Relaxed surfaces of V3PN (Cmcm)

Miller indices refer to the conventional cell with roughly a = 3.1 Å, b = 9.7 Å, c = 7.5 Å. A slab's termination, or an adsorbate's site, needn't be the most stable one. Unless it was free, the lattice is the bulk crystal's, which may come from another functional.

A (130) slab (10 N, 10 P and 30 V atoms), relaxed in PBEsol:
50
Lattice="6.6522 0 0 0 7.3179 0 0 0 24.5086" pbc="T T F"
P 1.74 5.488 7.202
V 4.118 5.488 7.707
N 4.486 0.056 7.766
N 4.486 3.603 7.766
V 6.416 4.073 7.775
V 6.416 6.904 7.775
P 0.683 1.829 7.907
V 2.552 0.342 8.134
V 2.552 3.317 8.134
V 5.005 1.829 8.31
P 6.245 5.488 9.533
V 1.949 5.488 9.587
V 4.369 4.035 9.878
V 4.369 6.942 9.878
N 2.369 0.018 10.023
N 2.369 3.64 10.023
V 0.399 0.419 10.189
V 0.399 3.24 10.189
V 2.835 1.829 10.518
P 5.185 1.829 10.586
P 4.103 5.488 11.707
V 6.451 5.488 11.803
V 2.215 4.027 12.022
V 2.215 6.95 12.022
N 0.25 0 12.254
N 0.25 3.659 12.254
V 4.937 0.368 12.487
V 4.937 3.291 12.487
V 0.701 1.829 12.706
P 3.049 1.829 12.801
P 1.968 5.488 13.922
V 4.317 5.488 13.991
V 0.101 4.078 14.32
V 0.101 6.899 14.32
N 4.783 3.677 14.486
N 4.783 7.299 14.486
V 2.784 0.376 14.63
V 2.784 3.283 14.63
V 5.203 1.829 14.921
P 0.908 1.829 14.976
V 2.148 5.488 16.199
V 4.601 4.001 16.374
V 4.601 6.976 16.374
P 6.469 5.488 16.602
V 0.737 0.414 16.733
V 0.737 3.245 16.733
N 2.666 3.715 16.742
N 2.666 7.262 16.742
V 3.034 1.829 16.801
P 5.412 1.829 17.307
